Relaxed surfaces of CoNiAs2 (P-3m1)

Miller indices refer to the conventional cell with roughly a = 3.6 Å, c = 5.0 Å. A slab's termination, or an adsorbate's site, needn't be the most stable one. Unless it was free, the lattice is the bulk crystal's, which may come from another functional.

A (10-10) slab (16 As, 8 Co and 8 Ni atoms), relaxed in RPBE with the first 12 atoms held:
32
Lattice="5.0565 0 0 0 7.2634 0 0 0 25.588" pbc="T T F"
Ni 2.526 0 11.217
Co 5.054 0 11.217
Ni 2.526 3.632 11.217
Co 5.054 3.632 11.217
As 1.209 1.816 12.272
As 1.209 5.448 12.272
As 3.841 0 13.316
As 3.841 3.632 13.316
Ni 2.524 1.816 14.371
Co 5.052 1.816 14.371
Ni 2.524 5.448 14.371
Co 5.052 5.448 14.371
As 3.514 3.624 7.076
As 4.094 7.253 7.107
Ni 2.522 1.577 8.178
Co 4.968 2.077 8.198
Co 4.966 5.169 8.187
Ni 2.518 5.67 8.188
As 1.468 3.625 9.023
As 0.97 7.257 9.008
As 3.83 1.815 10.22
As 3.839 5.447 10.217
As 1.21 0.001 15.371
As 1.219 3.633 15.368
As 3.581 1.823 16.565
As 4.079 5.454 16.58
Co 0.083 0.279 17.401
Co 0.082 3.371 17.39
Ni 2.528 3.871 17.41
Ni 2.532 7.041 17.4
As 1.535 1.824 18.512
As 0.956 5.458 18.481

A (10-10) slab (16 As, 8 Co and 8 Ni atoms), relaxed in RPBE with the first 16 atoms held:
32
Lattice="5.0565 0 0 0 7.2634 0 0 0 25.588" pbc="T T F"
As 3.514 3.624 5.826
As 4.094 7.253 5.857
Ni 2.522 1.577 6.928
Co 4.968 2.077 6.948
Co 4.966 5.169 6.937
Ni 2.518 5.67 6.938
As 1.468 3.625 7.773
As 0.97 7.257 7.758
As 3.83 1.815 8.97
As 3.839 5.447 8.967
Ni 2.526 0 9.967
Co 5.054 0 9.967
Ni 2.526 3.632 9.967
Co 5.054 3.632 9.967
As 1.209 1.816 11.022
As 1.209 5.448 11.022
As 3.955 0.021 12.072
As 3.922 3.64 12.062
Ni 2.594 1.808 13.007
Ni 2.604 5.481 13.029
Co 0.063 5.438 13.133
Co 0.057 1.86 13.247
As 1.306 0.003 14.103
As 1.363 3.66 14.104
As 3.646 1.83 15.295
As 4.163 5.463 15.331
Co 0.165 0.291 16.123
Co 0.165 3.374 16.096
Ni 2.614 7.051 16.141
Ni 2.615 3.875 16.162
As 1.595 1.835 17.249
As 1.031 5.465 17.218

A (10-10) slab with H added as an adsorbate (32 As, 16 Co, 1 H and 16 Ni atoms), relaxed in RPBE with the first 32 atoms held:
65
Lattice="5.0565 7.2634 0 -5.0565 7.2634 0 0 0 25.588" pbc="T T F"
As -1.542 3.624 5.826
As -1.542 10.887 5.826
As -0.963 7.253 5.857
As 4.094 7.253 5.857
Co -0.088 2.077 6.948
Co -0.09 5.169 6.937
Ni -2.539 5.67 6.938
Ni 2.518 5.67 6.938
Ni -2.535 8.84 6.928
Ni 2.522 8.84 6.928
Co -0.088 9.341 6.948
Co -0.09 12.432 6.937
As 1.468 3.625 7.773
As -4.086 7.257 7.758
As 0.97 7.257 7.758
As 1.468 10.888 7.773
As -1.226 1.815 8.97
As -1.217 5.447 8.967
As -1.226 9.078 8.97
As -1.217 12.71 8.967
Co -0.003 3.632 9.967
Ni 2.526 3.632 9.967
Ni -2.531 7.263 9.967
Co -0.003 7.263 9.967
Ni 2.526 7.263 9.967
Co 5.054 7.263 9.967
Co -0.003 10.895 9.967
Ni 2.526 10.895 9.967
As 1.209 1.816 11.022
As 1.209 5.448 11.022
As 1.209 9.079 11.022
As 1.209 12.711 11.022
As -1.139 3.616 12.063
As -1.103 7.277 12.07
As 3.966 7.289 12.086
As -1.136 10.926 12.059
Ni -2.454 5.469 13.019
Ni 2.597 5.513 13.042
Ni -2.462 9.076 12.982
Ni 2.584 9.054 13.027
Co 0.052 5.421 13.117
Co 0.046 9.134 13.21
Co 0.068 12.71 13.15
Co 0.06 1.85 13.28
As 1.382 3.662 14.093
As -3.709 7.265 14.139
As 1.247 7.266 14.135
As 1.361 10.917 14.113
As -1.356 9.11 15.247
As -0.94 5.428 15.293
As 3.612 9.07 15.31
As -0.906 12.745 15.345
Co 0.174 0.304 16.13
Co 0.148 3.359 16.052
Co 0.155 10.676 16.1
Ni -2.46 3.851 16.176
Ni 2.616 3.85 16.15
Ni 2.562 7.04 16.154
Ni -2.399 7.112 16.249
Co 0.104 7.475 16.267
As 1.031 5.376 17.225
As 1.038 12.751 17.239
H -1.122 7.335 17.33
As -3.5 9.14 17.263
As 1.535 9.091 17.281

A (10-10) slab with H added as an adsorbate (32 As, 16 Co, 1 H and 16 Ni atoms), relaxed in RPBE with the first 32 atoms held:
65
Lattice="5.0565 7.2634 0 -5.0565 7.2634 0 0 0 25.588" pbc="T T F"
As -1.542 3.624 5.826
As -1.542 10.887 5.826
As -0.963 7.253 5.857
As 4.094 7.253 5.857
Co -0.088 2.077 6.948
Co -0.09 5.169 6.937
Ni -2.539 5.67 6.938
Ni 2.518 5.67 6.938
Ni -2.535 8.84 6.928
Ni 2.522 8.84 6.928
Co -0.088 9.341 6.948
Co -0.09 12.432 6.937
As 1.468 3.625 7.773
As -4.086 7.257 7.758
As 0.97 7.257 7.758
As 1.468 10.888 7.773
As -1.226 1.815 8.97
As -1.217 5.447 8.967
As -1.226 9.078 8.97
As -1.217 12.71 8.967
Co -0.003 3.632 9.967
Ni 2.526 3.632 9.967
Ni -2.531 7.263 9.967
Co -0.003 7.263 9.967
Ni 2.526 7.263 9.967
Co 5.054 7.263 9.967
Co -0.003 10.895 9.967
Ni 2.526 10.895 9.967
As 1.209 1.816 11.022
As 1.209 5.448 11.022
As 1.209 9.079 11.022
As 1.209 12.711 11.022
As -1.133 3.635 12.06
As -1.085 7.291 12.075
As 3.972 7.276 12.074
As -1.136 10.904 12.059
Ni -2.459 5.498 13.035
Ni 2.608 5.49 13.031
Ni -2.468 9.066 12.995
Ni 2.588 9.057 12.995
Co 0.056 5.43 13.122
Co 0.071 12.678 13.175
Co 0.047 1.853 13.262
Co 0.046 9.149 13.27
As 1.361 3.658 14.109
As -3.747 7.271 14.093
As 1.285 7.268 14.109
As 1.405 10.915 14.09
As -0.929 5.457 15.304
As -1.433 9.101 15.292
As 3.621 9.078 15.289
As -1.041 12.726 15.289
Co 0.14 10.663 16.037
Co 0.141 0.279 16.093
Co 0.135 3.379 16.086
Co 0.134 7.531 16.122
Ni -2.439 3.803 16.187
Ni 2.574 3.851 16.198
Ni -2.441 7.112 16.158
Ni 2.573 7.074 16.172
As 1.068 12.723 17.071
As 0.979 5.459 17.227
As -3.525 9.1 17.269
As 1.512 9.098 17.265
H 0.724 12.721 18.568

A (10-10) slab with O added as an adsorbate (32 As, 16 Co, 16 Ni and 1 O atoms), relaxed in RPBE with the first 32 atoms held:
65
Lattice="5.0565 7.2634 0 -5.0565 7.2634 0 0 0 25.588" pbc="T T F"
As -1.542 3.624 5.826
As -1.542 10.887 5.826
As -0.963 7.253 5.857
As 4.094 7.253 5.857
Co -0.088 2.077 6.948
Co -0.09 5.169 6.937
Ni -2.539 5.67 6.938
Ni 2.518 5.67 6.938
Ni -2.535 8.84 6.928
Ni 2.522 8.84 6.928
Co -0.088 9.341 6.948
Co -0.09 12.432 6.937
As 1.468 3.625 7.773
As -4.086 7.257 7.758
As 0.97 7.257 7.758
As 1.468 10.888 7.773
As -1.226 1.815 8.97
As -1.217 5.447 8.967
As -1.226 9.078 8.97
As -1.217 12.71 8.967
Co -0.003 3.632 9.967
Ni 2.526 3.632 9.967
Ni -2.531 7.263 9.967
Co -0.003 7.263 9.967
Ni 2.526 7.263 9.967
Co 5.054 7.263 9.967
Co -0.003 10.895 9.967
Ni 2.526 10.895 9.967
As 1.209 1.816 11.022
As 1.209 5.448 11.022
As 1.209 9.079 11.022
As 1.209 12.711 11.022
As -1.158 3.644 12.054
As -1.049 7.289 12.087
As 4.016 7.293 12.085
As -1.147 10.876 12.055
Ni 2.611 5.52 12.999
Ni -2.46 5.569 13.031
Ni -2.498 9.01 13.02
Ni 2.612 9.032 12.983
Co 0.075 12.651 13.122
Co 0.045 5.388 13.178
Co 0.053 1.927 13.301
Co 0.034 9.149 13.32
As 1.466 3.678 14.066
As 1.298 7.271 14.081
As 1.447 10.908 14.087
As -3.849 7.253 14.151
As -1.081 5.599 15.284
As -1.509 9.094 15.296
As -0.934 12.637 15.279
As -1.211 1.806 15.382
Co 0.106 3.695 15.919
Co 0.165 10.532 16.01
Ni 2.611 7.081 16.077
Co 0.143 7.644 16.052
Ni -2.436 3.793 16.157
Ni 2.583 3.857 16.176
Ni -2.505 7.105 16.242
Co -4.94 7.219 16.217
As 1.005 5.658 17.181
As 1.597 9.073 17.227
As 0.998 12.437 17.244
O -3.75 8.135 17.408
As 1.19 2.692 17.687

A (10-10) slab with O added as an adsorbate (32 As, 16 Co, 16 Ni and 1 O atoms), relaxed in RPBE with the first 32 atoms held:
65
Lattice="5.0565 7.2634 0 -5.0565 7.2634 0 0 0 25.588" pbc="T T F"
As -1.542 3.624 5.826
As -1.542 10.887 5.826
As -0.963 7.253 5.857
As 4.094 7.253 5.857
Co -0.088 2.077 6.948
Co -0.09 5.169 6.937
Ni -2.539 5.67 6.938
Ni 2.518 5.67 6.938
Ni -2.535 8.84 6.928
Ni 2.522 8.84 6.928
Co -0.088 9.341 6.948
Co -0.09 12.432 6.937
As 1.468 3.625 7.773
As -4.086 7.257 7.758
As 0.97 7.257 7.758
As 1.468 10.888 7.773
As -1.226 1.815 8.97
As -1.217 5.447 8.967
As -1.226 9.078 8.97
As -1.217 12.71 8.967
Co -0.003 3.632 9.967
Ni 2.526 3.632 9.967
Ni -2.531 7.263 9.967
Co -0.003 7.263 9.967
Ni 2.526 7.263 9.967
Co 5.054 7.263 9.967
Co -0.003 10.895 9.967
Ni 2.526 10.895 9.967
As 1.209 1.816 11.022
As 1.209 5.448 11.022
As 1.209 9.079 11.022
As 1.209 12.711 11.022
As -1.145 3.635 12.055
As -1.119 7.293 12.066
As 3.925 7.295 12.072
As -1.158 10.898 12.064
Ni -2.458 5.48 13.047
Ni -2.496 9.08 13.012
Ni 2.562 9.076 13.006
Co 0.063 5.438 13.109
Ni 2.583 5.49 13.119
Co 0.043 12.708 13.073
Co 0.02 1.877 13.279
Co 0.02 9.101 13.276
As -3.787 7.271 14.098
As 1.318 10.924 14.097
As 1.329 3.661 14.166
As 1.279 7.27 14.163
As -1.001 5.465 15.226
As -0.91 12.735 15.242
As -1.459 9.113 15.303
As 3.597 9.09 15.301
Co 0.129 0.278 16.112
Co 0.095 3.39 16.149
Ni -2.49 7.062 16.133
Co 0.129 10.669 16.085
Ni 2.608 3.814 16.22
Ni -2.49 3.876 16.154
Ni 2.606 7.123 16.199
Co 0.093 7.545 16.167
As 0.984 12.735 17.202
As -3.546 9.082 17.271
As 1.505 9.124 17.266
O 2.279 5.472 17.369
As 0.468 5.467 17.472

A (10-10) slab with O added as an adsorbate (32 As, 16 Co, 16 Ni and 1 O atoms), relaxed in RPBE with the first 32 atoms held:
65
Lattice="5.0565 7.2634 0 -5.0565 7.2634 0 0 0 25.588" pbc="T T F"
As -1.542 3.624 5.826
As -1.542 10.887 5.826
As -0.963 7.253 5.857
As 4.094 7.253 5.857
Co -0.088 2.077 6.948
Co -0.09 5.169 6.937
Ni -2.539 5.67 6.938
Ni 2.518 5.67 6.938
Ni -2.535 8.84 6.928
Ni 2.522 8.84 6.928
Co -0.088 9.341 6.948
Co -0.09 12.432 6.937
As 1.468 3.625 7.773
As -4.086 7.257 7.758
As 0.97 7.257 7.758
As 1.468 10.888 7.773
As -1.226 1.815 8.97
As -1.217 5.447 8.967
As -1.226 9.078 8.97
As -1.217 12.71 8.967
Co -0.003 3.632 9.967
Ni 2.526 3.632 9.967
Ni -2.531 7.263 9.967
Co -0.003 7.263 9.967
Ni 2.526 7.263 9.967
Co 5.054 7.263 9.967
Co -0.003 10.895 9.967
Ni 2.526 10.895 9.967
As 1.209 1.816 11.022
As 1.209 5.448 11.022
As 1.209 9.079 11.022
As 1.209 12.711 11.022
As -1.122 3.631 12.067
As -1.089 7.296 12.074
As 3.962 7.297 12.075
As -1.122 10.894 12.063
Ni -2.448 5.493 13.018
Ni 2.609 5.472 13.019
Ni -2.483 9.069 13.009
Ni 2.595 9.077 13.002
Co 0.06 5.437 13.126
Co 0.06 12.708 13.125
Co 0.044 9.123 13.28
Co 0.047 1.862 13.352
As 1.374 3.675 14.089
As -3.739 7.255 14.088
As 1.316 7.265 14.103
As 1.369 10.93 14.103
As -0.917 5.488 15.317
As -1.42 9.096 15.293
As 3.624 9.097 15.307
As -0.918 12.706 15.314
Co 0.137 0.207 16.078
Co 0.138 3.463 16.051
Ni 2.587 3.89 16.147
Ni -2.471 7.041 16.127
Ni 2.601 7.047 16.147
Co 0.156 7.574 16.109
Co 0.157 10.624 16.082
Ni -2.455 3.886 16.169
As 1.01 5.501 17.221
As -3.66 9.104 17.239
As 1.01 12.697 17.22
As 1.581 9.102 17.251
O -3.143 9.114 18.816

A (10-10) slab (32 As, 16 Co and 16 Ni atoms), relaxed in RPBE with the first 32 atoms held:
64
Lattice="5.0565 7.2634 0 -5.0565 7.2634 0 0 0 25.588" pbc="T T F"
As -1.542 3.624 5.826
As -1.542 10.887 5.826
As -0.963 7.253 5.857
As 4.094 7.253 5.857
Co -0.088 2.077 6.948
Co -0.09 5.169 6.937
Ni -2.539 5.67 6.938
Ni 2.518 5.67 6.938
Ni -2.535 8.84 6.928
Ni 2.522 8.84 6.928
Co -0.088 9.341 6.948
Co -0.09 12.432 6.937
As 1.468 3.625 7.773
As -4.086 7.257 7.758
As 0.97 7.257 7.758
As 1.468 10.888 7.773
As -1.226 1.815 8.97
As -1.217 5.447 8.967
As -1.226 9.078 8.97
As -1.217 12.71 8.967
Co -0.003 3.632 9.967
Ni 2.526 3.632 9.967
Ni -2.531 7.263 9.967
Co -0.003 7.263 9.967
Ni 2.526 7.263 9.967
Co 5.054 7.263 9.967
Co -0.003 10.895 9.967
Ni 2.526 10.895 9.967
As 1.209 1.816 11.022
As 1.209 5.448 11.022
As 1.209 9.079 11.022
As 1.209 12.711 11.022
As -1.138 3.646 12.061
As -1.099 7.288 12.072
As 3.956 7.286 12.073
As -1.135 10.907 12.062
Ni -2.458 5.492 13.031
Ni 2.599 5.486 13.032
Ni -2.465 9.071 13.009
Ni 2.591 9.074 13.009
Co 0.058 5.438 13.13
Co 0.06 12.702 13.132
Co 0.055 1.867 13.238
Co 0.054 9.129 13.245
As 1.363 3.663 14.109
As -3.759 7.273 14.105
As 1.3 7.27 14.105
As 1.364 10.927 14.107
As -0.901 5.468 15.331
As -1.408 9.101 15.294
As 3.645 9.1 15.293
As -0.898 12.733 15.332
Co 0.16 0.298 16.129
Co 0.159 3.38 16.099
Ni -2.447 7.064 16.136
Ni 2.61 7.058 16.138
Co 0.162 7.561 16.125
Co 0.163 10.647 16.095
Ni -2.444 3.879 16.163
Ni 2.611 3.882 16.162
As 1.031 5.473 17.217
As 1.593 9.103 17.246
As 1.036 12.738 17.217
As -3.472 9.105 17.253

A (10-10) slab (16 As, 8 Co and 8 Ni atoms), relaxed in r2SCAN with the first 12 atoms held:
32
Lattice="4.9894 0 0 0 7.1408 0 0 0 25.3627" pbc="T T F"
Ni 2.49 1.785 11.135
Co 4.985 1.785 11.135
Ni 2.49 5.356 11.135
Co 4.985 5.356 11.135
As 1.198 0 12.166
As 1.198 3.57 12.166
As 3.778 1.785 13.197
As 3.778 5.356 13.197
Ni 2.486 0 14.228
Co 4.98 0 14.228
Ni 2.486 3.57 14.228
Co 4.98 3.57 14.228
As 3.404 5.367 7.048
As 4.004 1.797 7.099
Co 4.881 3.874 8.132
Co 4.881 6.857 8.141
Ni 2.472 0.237 8.171
Ni 2.469 3.353 8.181
As 0.922 1.793 8.923
As 1.438 5.364 8.969
As 3.769 0.003 10.155
As 3.778 3.567 10.154
As 1.198 1.789 15.208
As 1.206 5.353 15.208
As 4.054 3.563 16.44
As 3.537 7.132 16.394
Co 0.095 1.481 17.231
Ni 2.507 2.003 17.182
Ni 2.504 5.119 17.192
Co 0.094 5.64 17.222
As 0.972 3.558 18.264
As 1.572 7.129 18.314

A (10-11) slab (32 As, 16 Co and 16 Ni atoms), relaxed in r2SCAN with the first 28 atoms held:
64
Lattice="7.9421 0 0 1.6846 10.5551 0 0 0 24.5373" pbc="T T F"
As 3.978 1.198 10.758
As 6.384 3.837 10.758
As 8.791 6.476 10.758
As 3.256 9.114 10.758
Ni 1.564 0.984 10.954
Ni 3.971 3.623 10.954
Ni 6.378 6.262 10.954
Ni 8.784 8.901 10.954
As 7.093 0.771 11.15
As 1.558 3.41 11.15
As 3.964 6.048 11.15
As 6.371 8.687 11.15
Co 5.535 2.192 12.269
Co 7.942 4.831 12.269
Co 2.407 7.47 12.269
Co 4.813 10.109 12.269
As 1.571 0.975 13.387
As 3.978 3.613 13.387
As 6.384 6.252 13.387
As 8.791 8.891 13.387
Ni 7.1 0.761 13.583
Ni 1.564 3.4 13.583
Ni 3.971 6.039 13.583
Ni 6.378 8.677 13.583
As 4.686 0.548 13.779
As 7.093 3.186 13.779
As 1.558 5.825 13.779
As 3.964 8.464 13.779
As 1.61 1.045 7.62
As 3.036 7.111 7.949
As 6.115 1.495 8.039
As 0.736 4.199 7.974
As 5.845 9.227 8.111
As 8.519 8.817 8.301
As 4.061 3.87 8.381
Ni 6.312 3.854 8.447
Ni 3.796 0.922 8.465
As 6.394 6.182 8.55
Ni 8.677 6.566 8.483
Ni 3.556 9.387 8.485
Co 7.838 0.169 8.919
Co 2.261 2.788 9.045
Co 2.612 5.329 9.443
Co 4.772 7.534 9.541
Co 7.889 2.442 9.616
Co 7.213 10.315 9.762
Co 7.948 7.265 14.776
Co 5.588 4.582 14.921
Co 2.448 10.045 14.997
Co 2.923 1.692 15.095
Co 3.274 4.234 15.493
Co 5.64 6.852 15.621
As 7.084 0.841 15.988
Ni 4.801 0.456 16.054
Ni 7.165 3.169 16.09
Ni 1.741 6.103 16.071
Ni 3.664 8.19 16.051
As 1.474 3.15 16.157
As 6.644 8.761 16.238
As 1.375 8.351 16.428
As 7.364 5.527 16.499
As 4.8 2.823 16.563
As 4.185 10.466 16.589
As 3.926 5.977 16.919

A (01-11) slab (32 As, 16 Co and 16 Ni atoms), relaxed in r2SCAN with the first 28 atoms held:
64
Lattice="7.9535 0 0 -1.6822 10.547 0 0 0 24.5304" pbc="T T F"
As 2.455 2.241 10.71
As 0.047 4.878 10.71
As 5.591 7.515 10.71
As 3.182 10.151 10.71
Co 4.818 1.979 10.951
Co 2.409 4.615 10.951
Co 0 7.252 10.951
Co 5.545 9.889 10.951
As 7.18 1.716 11.193
As 4.771 4.353 11.193
As 2.362 6.989 11.193
As -0.047 9.626 11.193
Ni 3.25 0.551 12.265
Ni 0.841 3.187 12.265
Ni 6.386 5.824 12.265
Ni 3.977 8.461 12.265
As 4.864 2.022 13.337
As 2.455 4.659 13.337
As 0.047 7.295 13.337
As 5.591 9.932 13.337
Co 7.227 1.759 13.579
Co 4.818 4.396 13.579
Co 2.409 7.033 13.579
Co 0 9.669 13.579
As 1.636 1.497 13.821
As 7.18 4.133 13.821
As 4.771 6.77 13.821
As 2.362 9.407 13.821
As -0.318 7.087 7.563
As 0.311 2.598 7.986
As 5.65 5.221 8.017
As 3.218 8.075 7.956
As 0.745 10.37 7.99
As 4.984 2.153 8.419
Co -0.006 4.874 8.435
Co 5.411 7.537 8.447
Co 2.722 2.042 8.482
As 2.385 4.384 8.521
As 5.277 9.986 8.525
Co 2.967 10.471 8.468
Ni 1.65 6.584 8.741
Ni -0.66 8.912 9.009
Ni 0.738 0.894 9.58
Ni 6.43 3.423 9.69
Ni 3.999 5.967 9.659
Ni 1.668 8.746 9.771
Ni 5.558 0.266 14.76
Ni 0.797 5.588 14.841
Ni 3.228 3.044 14.872
Ni 6.489 8.118 14.95
Ni 7.886 0.1 15.521
Ni 5.578 2.427 15.789
As 4.841 4.627 16.009
Co 4.504 6.969 16.048
As 0.268 9.572 16.005
Co 1.817 1.474 16.084
Co 7.232 4.137 16.095
As 2.242 6.858 16.112
Co 2.578 9.087 16.062
As 1.577 3.79 16.514
As 6.915 6.413 16.545
As 4.8 9.188 16.541
As 4.009 0.936 16.574
As 7.545 1.925 16.967

A (20-21) slab (28 As, 14 Co and 14 Ni atoms, net moment 0.6 μB), relaxed in r2SCAN with the first 18 atoms held:
56
Lattice="7.1429 0 0 1.7973 10.4448 0 0 0 24.2243" pbc="T T F"
Ni 3.579 8.975 10.703
Ni 7.15 8.975 10.703
As 3.569 0.068 11.306
As 7.14 0.068 11.306
Co 3.576 6.592 11.442
Co 7.147 6.592 11.442
As 1.785 2.672 11.578
As 5.357 2.672 11.578
Ni 3.573 4.21 12.18
Ni 7.144 4.21 12.18
As 1.788 5.747 12.783
As 5.36 5.747 12.783
Co 3.569 1.827 12.919
Co 7.141 1.827 12.919
As 3.576 8.352 13.055
As 7.148 8.352 13.055
Ni 1.792 9.889 13.657
Ni 5.364 9.889 13.657
As 3.591 6.731 6.963
As 7.162 6.058 7.19
As 3.6 9.273 7.424
As 7.169 9.708 7.598
Ni 5.707 7.847 7.681
Ni 1.479 7.854 7.686
Co 2.071 5.639 8.475
Co 5.097 5.639 8.484
As 3.549 1.848 8.608
As 7.167 1.786 8.579
Co 1.914 9.891 8.984
Co 5.298 9.877 8.974
Ni 1.693 3.31 9.337
Ni 5.46 3.281 9.325
As 7.144 4.951 9.656
As 3.583 4.644 9.865
Co 5.339 0.922 9.989
Co 1.814 0.965 10.031
As 1.796 7.527 10.011
As 5.365 7.528 10.006
As 1.798 0.928 14.213
As 5.339 0.958 14.201
As 3.569 3.761 14.534
Co 1.899 7.444 14.491
Co 5.266 7.48 14.541
As 7.14 3.389 14.711
Ni 1.64 5.032 14.998
Ni 5.498 5.032 14.981
As 7.144 6.597 15.746
Co 2.049 2.598 15.822
Co 5.083 2.593 15.828
As 3.572 6.326 15.8
As 1.803 9.174 16.011
As 5.338 9.373 16.026
Ni 5.492 0.236 16.39
Ni 1.624 0.268 16.432
As 7.126 2.048 17.017
As 3.575 1.496 17.265

A (02-21) slab (28 As, 14 Co and 14 Ni atoms), relaxed in r2SCAN with the first 18 atoms held:
56
Lattice="7.1429 0 0 -1.772 10.4491 0 0 0 24.2457" pbc="T T F"
Co 1.795 7.518 10.701
Co 5.367 7.518 10.701
As 0.011 8.974 11.329
As 3.582 8.974 11.329
Ni 1.792 5.135 11.44
Ni 5.363 5.135 11.44
As 0.002 1.296 11.55
As 3.573 1.296 11.55
Co 1.789 2.752 12.178
Co 5.36 2.752 12.178
As 0.005 4.208 12.806
As 3.576 4.208 12.806
Ni 1.786 0.369 12.916
Ni 5.357 0.369 12.916
As 1.795 6.979 13.027
As 5.366 6.979 13.027
Co 0.01 8.435 13.655
Co 3.582 8.435 13.655
As 5.368 5.261 7.08
As 1.805 4.591 7.205
As 5.367 7.775 7.382
As 1.809 8.241 7.532
Co 0.389 6.372 7.672
Co 3.233 6.37 7.694
As 1.767 0.303 8.579
As 5.379 0.488 8.583
Ni -0.168 4.192 8.635
Ni 3.758 4.18 8.641
Ni 3.677 8.466 8.935
Ni -0.086 8.423 8.956
Co 0.157 1.802 9.337
Co 3.435 1.771 9.323
As 1.798 3.416 9.742
As 5.365 3.084 9.848
As 0.012 6.134 9.988
As 3.582 6.137 10
Ni 1.822 9.901 10.049
Ni 5.346 9.933 10.085
As 1.783 9.832 14.239
As 5.385 9.841 14.23
Ni 0.073 6.048 14.432
Ni 3.497 6.017 14.38
As 1.792 2.396 14.529
As 5.362 1.967 14.694
Co -0.207 3.643 14.992
Co 3.79 3.652 15.01
Ni 0.236 1.212 15.761
Ni 3.349 1.22 15.757
As 1.796 4.824 15.765
As 5.375 5.202 15.757
As 3.569 7.673 16.043
As 0.029 8.048 16.031
Co 5.073 9.339 16.406
Co 2.098 9.362 16.426
As 5.367 0.63 17.072
As 0.016 10.426 17.183
